Relaxed point defects in CuBe2GaTe4 (I-4)

Each is one defect in a periodic cell, named by the atoms that it adds and removes. Nearby atoms may have rearranged, and its site needn't be the most stable one. Unless it was free, the lattice is the bulk crystal's, which may come from another functional.

One Te vacancy (Be12Cu6Ga6Te23, charge +2), relaxed in r2SCAN:
47
Lattice="2.9213 -8.7639 -5.8208 2.9213 8.7639 -5.8208 8.7639 -2.9213 5.8208" pbc="T T T"
Be 5.836 -2.943 -8.79
Ga 9.083 -0.4 -8.365
Be 5.449 3.228 -8.388
Te 4.47 -4.315 -7.265
Te 7.109 -1.522 -7.216
Te 4.475 1.439 -7.228
Be 6.167 -5.539 -6.195
Cu 2.922 -2.889 -5.812
Cu 8.76 -2.929 -5.834
Be 5.85 0.026 -5.779
Be 11.684 -0.003 -5.771
Cu 8.771 2.914 -5.789
Be 5.84 5.837 -5.798
Te 7.305 -4.522 -4.385
Te 13.158 -4.502 -4.394
Te 10.184 -1.351 -4.401
Te 4.348 -1.329 -4.417
Te 7.349 1.34 -4.406
Te 4.364 4.491 -4.412
Be 8.797 -5.876 -2.954
Be 2.911 0.025 -2.957
Ga 5.811 -2.893 -2.918
Ga 11.639 -2.944 -2.921
Be 8.764 -0.002 -2.912
Ga 5.883 2.928 -2.932
Te 10.105 -10.194 -1.422
Te 7.435 -7.246 -1.39
Te 4.274 -4.422 -1.389
Te 10.085 -4.441 -1.423
Te 1.641 -1.414 -1.416
Te 7.418 -1.437 -1.425
Te 4.287 1.41 -1.442
Te 10.114 1.429 -1.423
Te 7.435 4.422 -1.423
Cu 11.417 5.56 -0.32
Be 8.756 -2.932 -0.027
Cu 5.883 0.019 -0.014
Cu 11.687 0.006 -0.011
Be 8.77 2.916 -0.024
Te 10.265 -7.403 1.412
Te 7.289 -4.265 1.407
Te 4.471 -1.594 1.377
Te 10.248 -1.581 1.38
Te 7.294 1.579 1.392
Ga 8.76 -5.812 2.924
Be 5.889 -2.944 2.911
Ga 8.785 -0.007 2.865

One Te vacancy (Be12Cu6Ga6Te23, charge +1, atomic moments summing to 0.5 μB), relaxed in r2SCAN:
47
Lattice="2.9213 -8.7639 -5.8208 2.9213 8.7639 -5.8208 8.7639 -2.9213 5.8208" pbc="T T T"
Be 5.875 -2.916 -8.723
Be 5.48 3.206 -8.412
Te 4.485 -4.335 -7.247
Te 7.199 -1.496 -7.245
Te 4.492 1.44 -7.213
Be 6.161 -5.579 -6.156
Cu 2.934 -2.907 -5.795
Cu 8.752 -2.947 -5.82
Be 5.885 -0.039 -5.815
Be 11.65 -0.008 -5.822
Cu 2.936 2.926 -5.806
Te 7.314 -4.533 -4.374
Te 13.169 -4.516 -4.367
Te 10.188 -1.36 -4.41
Te 4.365 -1.341 -4.404
Te 7.362 1.326 -4.419
Te 4.378 4.494 -4.392
Ga 5.736 -8.678 -3.042
Be 8.787 -5.893 -2.901
Ga 5.824 -2.911 -2.905
Ga 11.649 -2.934 -2.91
Be 2.926 0.01 -2.941
Be 8.774 -0.012 -2.916
Ga 5.901 2.912 -2.93
Be 8.768 5.85 -2.894
Te 10.116 -10.219 -1.402
Te 7.418 -7.281 -1.442
Te 4.283 -4.445 -1.381
Te 10.104 -4.442 -1.407
Te 1.651 -1.431 -1.406
Te 7.434 -1.443 -1.422
Te 4.309 1.393 -1.426
Te 10.125 1.419 -1.415
Te 7.438 4.41 -1.401
Cu 11.451 5.559 -0.272
Cu 5.895 -5.871 0.015
Be 2.967 -2.922 0.045
Be 8.76 -2.941 -0.01
Cu 5.878 -0.032 0.019
Be 8.777 2.904 -0.006
Te 10.248 -7.424 1.402
Te 7.27 -4.254 1.427
Te 4.433 -1.576 1.431
Te 10.256 -1.587 1.4
Te 7.293 1.569 1.407
Ga 8.76 -5.813 2.922
Ga 8.778 -0.016 2.884

One Be vacancy (Be11Cu6Ga6Te24, charge -2), relaxed in r2SCAN:
47
Lattice="2.9213 -8.7639 -5.8208 2.9213 8.7639 -5.8208 8.7639 -2.9213 5.8208" pbc="T T T"
Be 5.846 -2.923 -8.742
Te 7.192 -1.485 -7.253
Te 4.512 -4.354 -7.224
Te 4.532 1.481 -7.245
Cu 2.952 -8.744 -5.805
Be 5.845 -5.899 -5.813
Cu 8.757 -2.91 -5.807
Be 5.781 -0.02 -5.841
Cu 2.948 2.887 -5.84
Te 4.358 -7.157 -4.412
Te 7.316 -4.487 -4.398
Te 13.165 -4.484 -4.395
Te 4.362 -1.379 -4.385
Te 10.21 -1.346 -4.396
Te 7.333 1.331 -4.429
Te 4.366 4.506 -4.42
Ga 5.814 -8.713 -2.987
Be 8.736 -5.839 -2.915
Be 2.926 -0.022 -2.92
Be 8.779 0.008 -2.926
Ga 5.859 2.915 -2.934
Ga 5.801 -2.962 -2.818
Ga 11.706 -2.896 -2.823
Te 10.084 -10.245 -1.392
Te 7.388 -7.262 -1.434
Te 4.22 -4.427 -1.43
Te 10.086 -4.432 -1.407
Te 1.576 -1.429 -1.422
Te 7.449 -1.414 -1.42
Te 4.286 1.424 -1.431
Te 10.122 1.442 -1.424
Te 7.422 4.42 -1.413
Be 8.74 -8.694 -0.001
Cu 11.645 -5.877 0.031
Cu 5.819 -5.795 -0.014
Be 2.98 -2.922 -0.031
Be 8.757 -2.924 -0.002
Cu 5.859 -0.004 0.006
Be 8.781 2.925 -0.008
Te 10.224 -7.457 1.427
Te 7.266 -4.251 1.424
Te 4.417 -1.575 1.425
Te 10.251 -1.573 1.421
Te 7.284 1.587 1.423
Ga 8.807 -5.86 2.842
Be 5.847 -2.908 2.904
Ga 8.762 -0.005 2.936

One Ga vacancy (Be12Cu6Ga5Te24, charge -3), relaxed in r2SCAN:
47
Lattice="2.9213 -8.7639 -5.8208 2.9213 8.7639 -5.8208 8.7639 -2.9213 5.8208" pbc="T T T"
Be 5.911 -2.95 -8.824
Ga 8.766 -0.024 -8.72
Be 5.835 2.911 -8.709
Te 4.516 -4.336 -7.244
Te 7.194 -1.52 -7.239
Te 4.505 1.491 -7.202
Be 5.858 -5.932 -5.888
Cu 8.839 -2.969 -5.874
Cu 2.921 -8.755 -5.817
Cu 2.936 -2.916 -5.818
Be 5.948 0.014 -5.782
Cu 8.72 2.857 -5.77
Cu 2.949 2.999 -5.787
Be 5.738 5.828 -5.768
Te 4.346 -7.183 -4.382
Te 7.326 -4.507 -4.44
Te 13.186 -4.508 -4.405
Te 4.364 -1.336 -4.399
Te 10.201 -1.35 -4.412
Te 7.263 1.36 -4.328
Te 4.421 4.468 -4.334
Be 8.769 -5.849 -2.952
Be 8.72 0.036 -3.005
Ga 5.837 -2.944 -2.906
Ga 11.72 -2.909 -2.933
Be 2.95 0.058 -2.861
Ga 11.659 2.928 -2.87
Be 8.708 5.788 -2.849
Te 4.28 1.498 -1.497
Te 7.39 4.332 -1.511
Te 10.108 -10.249 -1.427
Te 7.43 -7.254 -1.423
Te 4.242 -4.414 -1.38
Te 10.106 -4.407 -1.428
Te 1.581 -1.404 -1.435
Te 7.411 -1.422 -1.422
Te 10.084 1.408 -1.427
Be 8.747 3.007 -0.082
Be 8.762 -8.766 -0.012
Be 8.749 -2.912 -0.006
Cu 5.769 0.036 -0.04
Te 10.244 -7.414 1.427
Te 7.271 -4.272 1.409
Te 4.41 -1.582 1.416
Te 10.247 -1.555 1.404
Te 7.282 1.589 1.372
Ga 8.764 0.033 2.908

One Ga vacancy (Be12Cu6Ga5Te24, charge -2, atomic moments summing to 0.7 μB), relaxed in r2SCAN:
47
Lattice="2.9213 -8.7639 -5.8208 2.9213 8.7639 -5.8208 8.7639 -2.9213 5.8208" pbc="T T T"
Be 5.899 -2.954 -8.778
Ga 8.765 -0.018 -8.721
Be 5.838 2.911 -8.718
Te 4.514 -4.343 -7.237
Te 7.208 -1.523 -7.229
Te 4.506 1.486 -7.215
Be 5.867 -5.938 -5.879
Cu 8.846 -2.984 -5.878
Cu 2.921 -8.754 -5.819
Cu 2.93 -2.92 -5.817
Be 5.934 0.013 -5.775
Be 11.677 -0.002 -5.82
Cu 8.728 2.865 -5.786
Cu 2.939 2.981 -5.798
Be 5.773 5.827 -5.772
Te 4.351 -7.187 -4.387
Te 7.329 -4.51 -4.443
Te 13.198 -4.506 -4.4
Te 10.191 -1.359 -4.413
Te 4.364 -1.339 -4.405
Te 4.385 4.477 -4.37
Te 7.287 1.367 -4.349
Be 8.719 0.031 -2.966
Be 8.761 -5.846 -2.944
Ga 5.841 -2.94 -2.92
Ga 11.708 -2.92 -2.922
Be 2.962 0.051 -2.859
Ga 11.673 2.937 -2.875
Be 8.717 5.798 -2.849
Te 4.296 1.523 -1.536
Te 7.388 4.32 -1.541
Te 10.103 -10.249 -1.419
Te 7.429 -7.259 -1.42
Te 4.253 -4.416 -1.397
Te 10.101 -4.412 -1.422
Te 1.586 -1.402 -1.422
Te 7.402 -1.416 -1.422
Te 10.081 1.428 -1.415
Cu 5.761 0.05 -0.05
Be 8.743 -2.914 -0.001
Be 8.735 3.013 -0.046
Te 10.243 -7.414 1.427
Te 7.269 -4.272 1.413
Te 4.412 -1.568 1.413
Te 10.24 -1.56 1.405
Te 7.273 1.589 1.378
Ga 8.758 0.028 2.913

One interstitial Te atom (Be12Cu6Ga6Te25, charge -2), loosely relaxed in r2SCAN:
49
Lattice="2.9213 -8.7639 -5.8208 2.9213 8.7639 -5.8208 8.7639 -2.9213 5.8208" pbc="T T T"
Cu 6.025 -0.211 -11.373
Ga 8.765 -0.024 -8.667
Be 5.855 2.899 -8.736
Be 5.831 -3.004 -8.567
Te 4.52 1.489 -7.256
Te 4.504 -4.414 -7.152
Te 7.178 -1.499 -7.174
Be 5.843 -5.852 -5.816
Cu 8.786 -2.949 -5.82
Be 5.807 -0.012 -5.799
Cu 8.748 2.882 -5.794
Be 5.722 5.763 -5.834
Be 11.631 -0.087 -5.684
Te 7.272 -4.46 -4.38
Te 4.314 -1.371 -4.397
Te 7.277 1.334 -4.37
Te 4.293 4.446 -4.365
Te 4.411 -7.194 -4.34
Te 13.162 -4.603 -4.269
Te 10.092 -1.357 -4.281
Be 8.687 -5.819 -2.962
Be 2.872 -0.086 -2.956
Ga 11.638 2.908 -2.964
Ga 5.787 -2.918 -2.923
Ga 11.666 -2.946 -2.872
Be 8.664 -0.012 -2.851
Ga 5.813 2.927 -2.842
Te 7.461 4.559 -1.578
Te 10.092 -4.515 -1.46
Te 4.113 1.403 -1.515
Te 7.436 -7.308 -1.358
Te 4.23 -4.444 -1.386
Te 1.534 -1.493 -1.432
Te 7.375 -1.46 -1.369
Te 10.076 1.444 -1.439
Te 9.989 -10.641 -0.844
Be 8.786 -3.01 -0.065
Cu 5.692 -0.031 -0.101
Be 8.768 3.035 -0.088
Cu 11.681 -5.881 0.003
Cu 11.652 -0.032 -0.013
Te 6.83 2.06 0.91
Te 10.384 -1.854 1.268
Te 4.232 -1.585 1.315
Te 10.243 -7.445 1.426
Te 7.259 -4.242 1.39
Ga 9.608 0.789 1.808
Te 7.237 -0.293 2.704
Be 5.999 -2.606 2.792

One interstitial Te atom (Be12Cu6Ga6Te25, charge -1, atomic moments summing to 0.7 μB), loosely relaxed in r2SCAN:
49
Lattice="2.9213 -8.7639 -5.8208 2.9213 8.7639 -5.8208 8.7639 -2.9213 5.8208" pbc="T T T"
Ga 8.761 0.027 -8.701
Be 5.825 2.908 -8.721
Be 5.903 -2.918 -8.598
Te 4.578 -4.34 -7.206
Te 7.187 -1.425 -7.189
Te 4.458 1.544 -7.203
Be 5.825 -5.854 -5.838
Cu 8.74 -2.915 -5.815
Be 5.786 0.015 -5.8
Cu 8.754 2.864 -5.814
Be 5.786 5.788 -5.83
Be 11.608 -0.097 -5.701
Cu 3.09 8.564 -5.593
Te 4.367 -7.174 -4.365
Te 7.276 -4.479 -4.409
Te 4.347 -1.423 -4.417
Te 7.281 1.327 -4.38
Te 4.325 4.495 -4.369
Te 13.166 -4.573 -4.276
Te 10.083 -1.355 -4.289
Be 8.714 -5.81 -3.003
Ga 5.819 -2.945 -2.916
Ga 11.661 -2.924 -2.853
Be 2.94 -0.143 -2.944
Be 8.664 -0.012 -2.855
Ga 5.796 2.899 -2.872
Ga 11.654 2.908 -2.949
Te 7.369 4.537 -1.564
Te 10.078 -4.507 -1.471
Te 4.118 1.41 -1.516
Te 7.451 -7.302 -1.401
Te 4.246 -4.444 -1.392
Te 1.559 -1.501 -1.423
Te 7.373 -1.462 -1.372
Te 10.039 1.482 -1.435
Te 9.922 -10.691 -0.88
Be 8.755 -3.028 -0.067
Cu 5.713 0.004 -0.133
Be 8.759 3.117 -0.134
Cu 11.667 -5.899 -0.034
Cu 11.51 0.059 0.126
Te 6.963 2.017 0.939
Te 10.43 -1.952 1.266
Te 4.288 -1.544 1.338
Te 10.233 -7.456 1.41
Te 7.243 -4.27 1.401
Ga 9.633 0.529 2.011
Te 7.274 -0.254 2.738
Be 5.903 -2.749 2.84

One interstitial Be atom (Be13Cu6Ga6Te24, charge +1, atomic moments summing to 0.6 μB), relaxed in r2SCAN:
49
Lattice="2.9213 -8.7639 -5.8208 2.9213 8.7639 -5.8208 8.7639 -2.9213 5.8208" pbc="T T T"
Be 5.839 -2.908 -8.771
Ga 8.494 -0.001 -8.773
Te 4.522 1.507 -7.256
Te 4.582 -4.268 -7.192
Te 7.08 -1.57 -7.165
Be 5.775 5.778 -5.934
Be 5.888 -5.797 -5.812
Cu 2.944 -2.898 -5.795
Cu 8.764 -2.924 -5.804
Be 5.795 -0.016 -5.816
Be 11.673 0.005 -5.782
Cu 2.948 2.922 -5.833
Cu 8.708 2.939 -5.812
Cu 2.928 8.731 -5.827
Te 4.232 -7.063 -4.544
Te 7.372 -4.493 -4.354
Te 13.145 -4.484 -4.435
Te 4.355 -1.34 -4.357
Te 10.184 -1.342 -4.401
Te 7.329 1.316 -4.429
Te 4.363 4.494 -4.408
Be 8.735 -8.768 -3.161
Be 2.891 -5.823 -2.962
Be 8.74 5.739 -2.969
Be 8.821 -5.763 -2.867
Ga 5.871 -2.898 -2.874
Ga 11.69 -2.895 -2.902
Be 2.957 -0.012 -2.873
Be 8.749 -0.002 -2.909
Ga 5.845 2.885 -2.917
Te 10.043 -10.207 -1.528
Te 7.466 -7.324 -1.504
Te 4.257 -4.43 -1.456
Te 10.141 -4.378 -1.373
Te 1.554 -1.429 -1.44
Te 7.421 -1.382 -1.351
Te 10.117 1.41 -1.427
Te 7.399 4.41 -1.423
Te 4.297 1.417 -1.344
Be 8.824 2.964 -0.12
Be 8.774 -2.897 0.009
Cu 5.859 0.01 0.229
Te 10.262 -7.415 1.385
Te 7.278 -4.284 1.37
Te 4.36 -1.652 1.446
Te 10.329 -1.603 1.408
Te 7.384 1.617 1.507
Ga 8.757 -5.864 2.861
Ga 8.989 -0.002 2.965

One interstitial Ga atom (Be12Cu6Ga7Te24, charge +3), relaxed in r2SCAN:
49
Lattice="2.9213 -8.7639 -5.8208 2.9213 8.7639 -5.8208 8.7639 -2.9213 5.8208" pbc="T T T"
Be 5.909 -2.867 -8.693
Be 5.832 2.933 -8.724
Te 4.47 -4.352 -7.201
Te 7.178 -1.446 -7.217
Te 4.466 1.535 -7.184
Be 5.842 -5.868 -5.8
Cu 8.72 -2.914 -5.81
Be 5.827 0.022 -5.794
Be 11.645 0.004 -5.786
Te 4.342 -7.202 -4.385
Te 7.345 -4.529 -4.42
Te 13.178 -4.427 -4.425
Te 4.397 -1.369 -4.415
Te 10.168 -1.364 -4.404
Te 7.359 1.329 -4.423
Te 4.48 4.549 -4.391
Ga 5.857 -8.762 -2.912
Be 8.743 -5.822 -2.883
Ga 5.864 -2.954 -2.917
Be 8.723 -0.057 -2.937
Be 2.985 -0.038 -2.916
Ga 5.882 2.851 -2.889
Be 8.742 5.826 -2.947
Ga 11.612 -2.882 -2.843
Te 10.086 1.502 -1.539
Te 7.44 -7.278 -1.422
Te 4.282 -4.431 -1.431
Te 10.089 -4.425 -1.403
Te 1.609 -1.407 -1.43
Te 7.408 -1.438 -1.425
Te 4.269 1.421 -1.412
Te 7.364 4.46 -1.449
Te 10.021 -10.333 -1.346
Be 3 -2.874 -0.078
Be 8.713 3.013 -0.09
Cu 5.844 -5.849 -0.016
Cu 11.664 -5.806 0.028
Be 8.711 -2.94 -0.034
Cu 0.05 0.007 -0.022
Cu 5.873 0.015 -0.018
Cu 11.632 0.051 0.039
Te 10.277 -7.442 1.39
Te 7.273 -4.28 1.398
Te 4.44 -1.56 1.402
Ga 10.277 1.457 1.424
Te 7.3 1.555 1.418
Te 10.219 -1.658 1.45
Ga 8.86 -5.787 2.838
Ga 8.678 -0.144 3.037

Te in place of one Cu atom (Be12Cu5Ga6Te25, charge +3), loosely relaxed in r2SCAN:
48
Lattice="2.9213 -8.7639 -5.8208 2.9213 8.7639 -5.8208 8.7639 -2.9213 5.8208" pbc="T T T"
Te 5.843 -0.006 -11.624
Be 5.897 -2.983 -8.702
Be 5.772 2.984 -8.68
Ga 8.849 -0.09 -8.629
Te 4.506 -4.336 -7.201
Te 7.165 -1.498 -7.237
Te 4.5 1.502 -7.232
Be 5.942 -5.786 -5.912
Cu 2.923 -2.901 -5.813
Cu 8.752 -2.923 -5.838
Be 5.847 0.014 -5.839
Cu 8.758 2.924 -5.777
Be 11.601 0.069 -5.738
Be 5.887 5.753 -5.741
Te 7.345 -4.482 -4.385
Te 4.382 -1.343 -4.438
Te 10.149 -1.345 -4.414
Te 7.324 1.336 -4.417
Te 4.342 4.475 -4.406
Te 4.569 -6.979 -4.227
Te 12.93 -4.706 -4.234
Be 3.008 0.047 -2.978
Ga 11.604 2.83 -2.972
Be 8.702 5.792 -2.969
Be 8.779 -5.828 -2.917
Ga 5.854 -2.889 -2.905
Be 8.726 -0.01 -2.926
Ga 5.854 2.908 -2.938
Ga 11.572 -2.827 -2.815
Te 9.869 -9.999 -1.593
Te 1.827 -1.672 -1.593
Te 7.416 -7.225 -1.403
Te 4.292 -4.423 -1.413
Te 10.083 -4.418 -1.378
Te 7.425 -1.425 -1.404
Te 4.289 1.428 -1.425
Te 10.088 1.383 -1.418
Te 7.394 4.429 -1.438
Be 8.687 2.868 -0.135
Be 8.745 -2.919 -0.001
Cu 5.847 -0.003 -0.017
Cu 11.674 -0.01 0.006
Te 10.259 -7.423 1.386
Te 7.277 -4.255 1.426
Te 4.409 -1.572 1.385
Te 10.257 -1.599 1.415
Te 7.268 1.584 1.396
Ga 8.858 0.075 2.84

Te in place of one Cu atom (Be12Cu5Ga6Te25, charge +1), relaxed in r2SCAN:
48
Lattice="2.9213 -8.7639 -5.8208 2.9213 8.7639 -5.8208 8.7639 -2.9213 5.8208" pbc="T T T"
Be 5.824 -2.992 -8.678
Ga 8.846 -0.04 -8.655
Be 5.767 3.016 -8.675
Te 7.152 -1.48 -7.253
Te 4.467 -4.385 -7.211
Te 4.482 1.524 -7.232
Be 5.919 -5.775 -5.886
Be 5.851 0.024 -5.851
Cu 8.76 -2.875 -5.847
Be 5.878 5.781 -5.814
Te 3.457 8.285 -5.308
Te 4.377 -1.326 -4.459
Te 7.365 -4.445 -4.418
Te 10.167 -1.293 -4.44
Te 7.318 1.362 -4.423
Te 4.322 4.511 -4.419
Te 4.607 -6.882 -4.15
Te 12.842 -4.74 -4.163
Be 2.974 0.092 -3.034
Ga 11.566 2.868 -3.027
Be 8.754 -5.824 -2.932
Ga 5.836 -2.906 -2.916
Be 8.725 0.01 -2.939
Ga 5.83 2.94 -2.941
Ga 11.566 -2.809 -2.845
Te 1.851 -1.689 -1.745
Te 10.018 -10.213 -1.482
Te 7.385 4.454 -1.458
Te 7.459 -7.242 -1.388
Te 4.315 -4.442 -1.385
Te 10.069 -4.398 -1.391
Te 7.407 -1.416 -1.43
Te 4.262 1.441 -1.44
Te 10.067 1.428 -1.429
Be 8.768 -8.757 -0.052
Be 8.638 2.887 -0.106
Cu 5.876 -5.863 0.01
Cu 11.676 -5.825 -0.008
Be 8.73 -2.902 -0.009
Cu 5.816 -0.008 -0.033
Cu 11.654 0.025 -0.003
Te 10.241 -7.421 1.377
Te 7.225 -4.216 1.397
Te 4.386 -1.572 1.365
Te 10.211 -1.542 1.393
Te 7.219 1.574 1.385
Be 5.8 -2.869 2.871
Ga 8.698 0.002 2.909

Te in place of one Cu atom (Be12Cu5Ga6Te25, charge +2, atomic moments summing to 0.6 μB), relaxed in r2SCAN:
48
Lattice="2.9213 -8.7639 -5.8208 2.9213 8.7639 -5.8208 8.7639 -2.9213 5.8208" pbc="T T T"
Be 5.814 -2.976 -8.7
Be 5.779 3.016 -8.659
Ga 8.852 -0.039 -8.636
Te 7.146 -1.476 -7.272
Te 4.48 -4.361 -7.205
Te 4.487 1.524 -7.232
Be 5.942 -5.762 -5.9
Cu 8.752 -2.877 -5.862
Be 5.848 0.023 -5.856
Be 11.683 0.004 -5.769
Cu 8.809 2.882 -5.805
Be 5.904 5.77 -5.805
Te 3.256 8.447 -5.469
Te 4.39 -1.334 -4.459
Te 7.373 -4.45 -4.411
Te 10.143 -1.309 -4.422
Te 7.309 1.364 -4.432
Te 4.312 4.526 -4.436
Te 4.613 -6.879 -4.172
Te 12.801 -4.731 -4.171
Be 3 0.083 -3.037
Ga 5.813 2.944 -2.96
Ga 11.576 2.856 -2.997
Be 8.771 -5.827 -2.923
Ga 5.853 -2.897 -2.918
Be 8.706 0.019 -2.936
Be 8.715 5.812 -2.947
Ga 11.542 -2.804 -2.806
Te 1.863 -1.676 -1.726
Te 9.99 -10.172 -1.503
Te 7.487 -7.27 -1.387
Te 4.333 -4.438 -1.391
Te 10.067 -4.409 -1.372
Te 7.409 -1.411 -1.422
Te 4.271 1.442 -1.445
Te 10.061 1.416 -1.426
Te 7.366 4.428 -1.447
Be 8.622 2.853 -0.104
Cu 11.682 -5.823 0.003
Be 8.73 -2.902 -0.01
Cu 5.813 -0.006 -0.037
Cu 11.658 0.025 -0.015
Te 10.258 -7.415 1.4
Te 7.252 -4.239 1.398
Te 4.402 -1.563 1.386
Te 10.24 -1.566 1.38
Te 7.219 1.54 1.409
Ga 8.794 0.012 2.877

Te in place of one Be atom (Be11Cu6Ga6Te25, charge +2), loosely relaxed in r2SCAN:
48
Lattice="2.9213 -8.7639 -5.8208 2.9213 8.7639 -5.8208 8.7639 -2.9213 5.8208" pbc="T T T"
Be 5.842 -2.92 -8.747
Ga 8.776 -0.068 -8.7
Te 5.78 2.868 -8.743
Te 4.513 -4.345 -7.259
Te 7.168 -1.506 -7.23
Te 4.227 1.246 -6.905
Be 5.932 -5.796 -5.93
Cu 2.992 -2.82 -5.933
Be 11.596 -0.018 -5.92
Cu 8.774 -2.904 -5.81
Be 5.886 -0.087 -5.734
Cu 8.837 2.876 -5.729
Be 5.807 5.905 -5.742
Te 4.573 -7.424 -4.711
Te 7.334 -4.498 -4.419
Te 13.178 -4.503 -4.413
Te 10.21 -1.321 -4.409
Te 7.345 1.323 -4.392
Te 4.368 4.509 -4.385
Te 4.359 -1.391 -4.348
Be 8.741 -5.865 -2.956
Ga 11.628 -2.979 -2.962
Ga 5.935 -2.893 -2.902
Be 2.934 0.011 -2.912
Be 8.787 0.003 -2.911
Ga 5.883 2.934 -2.911
Ga 11.618 2.952 -2.88
Be 8.745 5.838 -2.894
Te 7.367 -7.258 -1.467
Te 10.045 -4.415 -1.454
Te 1.607 -1.471 -1.46
Te 10.084 -10.255 -1.404
Te 7.468 -1.397 -1.388
Te 4.315 1.421 -1.447
Te 10.102 1.426 -1.403
Te 7.422 4.429 -1.398
Te 4.464 -4.254 -1.147
Cu 11.651 5.758 -0.096
Be 8.767 -2.913 0.011
Cu 5.867 0.01 0.005
Be 8.757 2.929 -0.009
Cu 11.596 0.064 0.12
Te 10.05 -7.145 1.108
Te 7.268 -4.234 1.446
Te 4.445 -1.562 1.432
Te 7.28 1.587 1.412
Te 10.216 -1.576 1.475
Ga 8.729 0.014 2.928

Te in place of one Be atom (Be11Cu6Ga6Te25, charge +1, atomic moments summing to 0.7 μB), loosely relaxed in r2SCAN:
48
Lattice="2.9213 -8.7639 -5.8208 2.9213 8.7639 -5.8208 8.7639 -2.9213 5.8208" pbc="T T T"
Te 5.433 2.406 -9.115
Be 5.867 -2.9 -8.733
Ga 8.834 -0.088 -8.733
Te 4.534 -4.32 -7.237
Te 7.189 -1.467 -7.228
Te 4.197 1.271 -6.827
Be 5.992 -5.765 -5.934
Cu 3 -2.806 -5.899
Cu 8.791 -2.862 -5.792
Cu 8.78 2.926 -5.791
Be 5.897 -0.07 -5.706
Te 4.717 -7.447 -4.755
Te 7.353 -4.458 -4.404
Te 13.195 -4.47 -4.383
Te 10.234 -1.301 -4.372
Te 7.387 1.33 -4.387
Te 4.395 4.536 -4.38
Te 4.39 -1.387 -4.328
Be 8.73 -5.864 -2.956
Ga 11.621 -2.985 -2.872
Be 2.943 0.009 -2.905
Be 8.795 0.008 -2.882
Ga 5.925 2.95 -2.929
Ga 11.609 2.988 -2.875
Ga 5.873 -2.951 -2.827
Te 7.355 -7.251 -1.479
Te 1.607 -1.468 -1.453
Te 4.354 1.448 -1.469
Te 10.082 -10.225 -1.38
Te 10.015 -4.447 -1.421
Te 7.46 -1.407 -1.39
Te 10.107 1.454 -1.376
Te 7.435 4.459 -1.386
Te 4.326 -4.38 -1.316
Be 8.667 -8.722 -0.085
Be 2.955 -2.905 0.009
Be 8.748 -2.912 0.021
Cu 5.879 0.017 0.004
Be 8.768 2.962 0.015
Cu 11.567 0.102 0.186
Te 10.041 -7.12 1.148
Te 7.24 -4.235 1.428
Te 4.477 -1.599 1.405
Te 7.289 1.6 1.418
Te 10.19 -1.578 1.505
Be 5.849 -2.909 2.927
Ga 8.737 0.037 2.959
Cu 8.75 -2.972 5.738

Te in place of one Ga atom (Be12Cu6Ga5Te25, charge +1), loosely relaxed in r2SCAN:
48
Lattice="2.9213 -8.7639 -5.8208 2.9213 8.7639 -5.8208 8.7639 -2.9213 5.8208" pbc="T T T"
Be 5.802 -2.881 -8.732
Be 5.818 2.922 -8.718
Te 7.199 -1.527 -7.261
Te 4.512 -4.344 -7.235
Te 4.502 1.499 -7.207
Be 5.84 -0.052 -5.871
Cu 2.925 -8.744 -5.805
Be 5.788 -5.833 -5.773
Cu 2.932 -2.92 -5.815
Cu 8.755 -2.897 -5.772
Te 7.544 1.156 -4.584
Te 4.147 4.696 -4.597
Te 4.328 -7.19 -4.364
Te 7.322 -4.501 -4.402
Te 13.171 -4.464 -4.394
Te 4.37 -1.349 -4.405
Te 10.232 -1.346 -4.396
Be 2.887 -0.025 -2.962
Ga 5.852 -8.754 -2.899
Be 8.783 -5.835 -2.934
Ga 5.841 -2.929 -2.894
Ga 11.682 -2.925 -2.88
Be 8.79 -0.063 -2.907
Te 5.841 2.906 -2.946
Ga 11.68 2.914 -2.916
Te 10.128 -10.238 -1.403
Te 7.464 -7.266 -1.44
Te 4.247 -4.415 -1.401
Te 10.105 -4.425 -1.406
Te 1.555 -1.397 -1.436
Te 7.423 -1.436 -1.409
Te 10.057 1.437 -1.448
Te 7.567 4.575 -1.25
Te 4.092 1.245 -1.228
Be 2.92 -2.87 -0.056
Be 8.777 -8.751 -0.005
Cu 5.893 -5.826 -0.048
Be 8.764 -2.93 -0.012
Cu 11.623 0.004 -0.048
Be 8.803 2.906 0.041
Cu 5.859 -0.044 0.051
Te 10.255 -7.413 1.42
Te 7.282 -4.265 1.416
Te 4.394 -1.603 1.441
Te 10.241 -1.569 1.402
Te 7.288 1.576 1.411
Be 5.899 -2.888 2.896
Ga 8.776 0.009 2.914

Cu in place of one Te atom (Be12Cu7Ga6Te23, charge -1), relaxed in r2SCAN:
48
Lattice="2.9213 -8.7639 -5.8208 2.9213 8.7639 -5.8208 8.7639 -2.9213 5.8208" pbc="T T T"
Be 5.862 -2.842 -8.785
Ga 8.329 0.363 -8.634
Te 4.454 -4.252 -7.374
Te 4.549 1.471 -7.231
Te 7.159 -1.576 -7.139
Be 5.553 -5.892 -6.011
Cu 3.06 -8.531 -5.929
Be 5.825 -0.076 -5.793
Be 11.701 -0.009 -5.801
Cu 2.954 2.931 -5.828
Cu 8.717 -3.034 -5.734
Cu 4.428 -7.072 -4.507
Te 13.277 -4.336 -4.467
Te 7.171 -4.65 -4.432
Te 4.317 -1.369 -4.382
Te 10.18 -1.378 -4.392
Te 7.329 1.332 -4.409
Te 4.378 4.518 -4.418
Be 3.073 -5.987 -2.919
Be 8.705 -5.885 -2.923
Ga 5.844 -2.964 -2.921
Ga 11.697 -2.923 -2.896
Be 2.909 0.012 -2.937
Be 8.754 -0.004 -2.913
Ga 5.831 2.911 -2.894
Te 10.093 -10.201 -1.474
Te 7.463 -7.292 -1.358
Te 4.28 -4.448 -1.406
Te 10.07 -4.417 -1.443
Te 1.608 -1.393 -1.401
Te 7.379 -1.411 -1.416
Te 10.135 1.437 -1.436
Te 4.19 1.454 -1.424
Te 7.423 4.444 -1.426
Cu 5.886 -5.847 0.023
Cu 11.653 -5.845 -0.022
Be 2.963 -2.873 0.032
Be 8.735 -2.912 -0.025
Cu 5.781 0.015 0.006
Be 8.829 3 -0.04
Te 7.278 1.647 1.336
Te 10.366 -7.518 1.428
Te 7.27 -4.235 1.433
Te 10.24 -1.563 1.378
Te 4.282 -1.439 1.485
Ga 8.732 0.056 2.837
Ga 8.835 -5.846 2.882
Be 5.78 -2.833 2.873
